Relaxed surfaces of Rb2OsO2F4 (I4/mmm)

Miller indices refer to the conventional cell with roughly a = 6.0 Å, c = 8.2 Å. A slab's termination, or an adsorbate's site, needn't be the most stable one. Unless it was free, the lattice is the bulk crystal's, which may come from another functional.

A (101) slab (12 F, 6 O, 3 Os and 6 Rb atoms), relaxed in r2SCAN+rVV10 with the first 9 atoms held:
27
Lattice="5.9478 0 0 2.7566 5.2704 0 0 0 28.1586" pbc="T T F"
Rb 3.408 2.064 12.853
F 6.382 2.23 12.967
F 4.934 4.622 12.967
O 7.564 4.58 13.028
Os 6.382 3.864 14.079
O 5.2 3.149 15.131
F 3.626 0.228 15.192
F 1.883 3.107 15.192
Rb 0.652 0.395 15.305
Rb 0.234 0.142 8.03
F 3.186 0.271 8.073
F 1.717 2.698 8.073
O 4.397 2.662 8.121
Os 3.19 1.932 9.129
F 4.662 1.167 10.228
F 3.195 3.591 10.228
O 2.067 1.252 10.267
Rb 6.164 3.732 10.419
Rb 6.6 3.996 17.74
O 1.993 1.207 17.891
F 5.345 1.292 17.931
F 3.622 4.138 17.931
Os 0.87 0.527 19.03
O 8.367 5.066 20.038
F 6.822 2.187 20.085
Rb 3.826 2.316 20.129
F 5.1 5.031 20.085

A (213) slab (24 F, 12 O, 6 Os and 12 Rb atoms), relaxed in r2SCAN+rVV10 with the first 22 atoms held:
54
Lattice="5.9478 0 0 -2.7566 13.4022 0 0 0 28.1668" pbc="T T F"
F -0.579 10.825 11.807
O 2.051 10.841 11.879
O 2.444 6.499 12.431
F -0.874 6.516 12.504
Rb -2.105 13.247 12.637
F 0.869 13.051 12.682
Os 0.869 11.123 13.119
Rb 3.843 8.998 13.601
F 0.869 9.194 13.557
F 5.368 2.328 13.735
O 2.051 2.344 13.807
O -0.313 11.404 14.359
F 2.317 11.421 14.432
F 0.869 4.554 14.61
Rb 3.843 4.75 14.565
Os 0.869 2.625 15.048
Rb 3.843 0.501 15.53
F 0.869 0.697 15.485
O -0.706 7.249 15.736
F 2.612 7.233 15.663
O -0.313 2.907 16.288
F 2.317 2.923 16.36
F 4.851 1.054 8.031
O 1.674 1.061 8.112
F 0.379 3.263 8.834
Rb 3.39 3.415 8.828
Os 0.398 1.33 9.241
F -2.357 12.806 9.719
Rb 0.647 12.766 9.813
F 2.164 5.908 9.887
O -1.121 5.96 9.964
F 1.894 1.637 10.57
O 5.302 1.618 10.606
Rb 0.67 8.241 10.816
F 3.637 8.167 10.806
Os 3.618 6.224 11.177
F 3.601 4.291 11.592
Rb 0.644 4.061 11.667
Rb 1.094 9.688 16.499
F -1.863 9.457 16.575
Os 4.067 7.524 16.99
Rb 1.068 5.507 17.351
F 4.049 5.581 17.361
F -0.156 12.111 17.596
O 2.384 12.13 17.56
O 2.859 7.788 18.203
F -0.426 7.841 18.28
F 4.095 0.942 18.447
Rb 1.09 0.983 18.353
Os 1.34 12.418 18.926
Rb -1.652 10.333 19.339
F 1.358 10.485 19.333
O 0.064 12.688 20.055
F 2.835 12.694 20.136

A (112) slab (16 F, 8 O, 4 Os and 8 Rb atoms), relaxed in r2SCAN+rVV10 with the first 14 atoms held:
36
Lattice="5.9478 0 0 0 8.7132 0 0 0 27.49" pbc="T T F"
Rb 0.652 2.178 12.262
F 3.626 2.379 12.262
Os 3.626 4.357 12.262
F 3.626 6.334 12.262
Rb 0.652 6.535 12.262
O 2.444 4.357 13.534
F 5.074 4.357 13.608
F 5.368 0 13.882
O 2.051 0 13.956
Os 0.869 0 15.228
F 0.869 1.977 15.228
Rb 3.843 2.178 15.228
Rb 3.843 6.535 15.228
F 0.869 6.736 15.228
F 4.862 0 8.049
O 1.683 0 8.127
Os 0.409 0 9.289
F 0.403 1.979 9.326
F 0.403 6.734 9.326
Rb 3.408 2.063 9.388
Rb 3.408 6.65 9.388
F 1.904 0 10.654
O 5.31 0 10.682
F 2.168 4.357 10.913
O 4.771 4.357 10.954
O 5.672 0 16.536
F 2.327 0 16.577
F 2.591 4.357 16.836
O 5.133 4.357 16.808
Rb 1.087 2.293 18.102
Rb 1.087 6.42 18.102
F 4.092 2.377 18.164
Os 4.086 4.357 18.201
F 4.092 6.336 18.164
O 2.811 4.357 19.363
F 5.581 4.357 19.441

A (301) slab (24 F, 12 O, 6 Os and 12 Rb atoms), relaxed in r2SCAN+rVV10:
54
Lattice="6.1612 0 0 3.0806 12.5321 0 0 0 28.564" pbc="T T F"
F 4.53 11.249 7.974
F 7.792 11.249 7.974
Rb 6.161 8.985 8.828
O 3.081 9.217 8.986
Os 3.081 10.931 9.236
O 6.161 0.032 9.826
Rb 3.081 0.232 9.82
F 4.747 6.675 9.968
F 7.576 6.675 9.968
F 4.53 10.592 10.591
F 7.792 10.592 10.591
Rb 3.081 4.471 10.925
O 6.161 4.622 10.966
Os 6.161 6.328 11.283
F 1.705 1.989 11.841
F 4.456 1.989 11.841
O 6.161 7.983 11.807
Rb 3.081 8.336 11.838
F 4.741 5.993 12.643
F 7.582 5.993 12.643
Rb 3.081 12.169 12.741
O 6.161 12.481 12.795
Os 3.081 1.632 13.215
O 3.081 3.311 13.66
Rb 6.161 3.615 13.801
F 4.47 9.874 13.986
F 7.853 9.874 13.986
F 1.692 1.282 14.578
F 4.47 1.282 14.578
Rb 6.161 7.541 14.763
O 3.081 7.845 14.904
Os 3.081 9.524 15.349
O 3.081 11.208 15.769
Rb 6.161 11.519 15.823
F 1.421 5.164 15.921
F 4.741 5.164 15.921
Rb 3.081 2.82 16.726
F 4.456 9.167 16.723
F 7.866 9.167 16.723
O 6.161 3.174 16.757
Os 6.161 4.828 17.281
O 6.161 6.534 17.598
Rb 3.081 6.685 17.639
F 1.631 0.564 17.973
F 4.53 0.564 17.973
F 1.414 4.481 18.596
F 4.747 4.481 18.596
Rb 3.081 10.924 18.744
O 6.161 11.124 18.738
Os 3.081 0.225 19.328
O 3.081 1.939 19.578
Rb 6.161 2.171 19.736
F 4.712 12.439 20.59
F 7.611 12.439 20.59
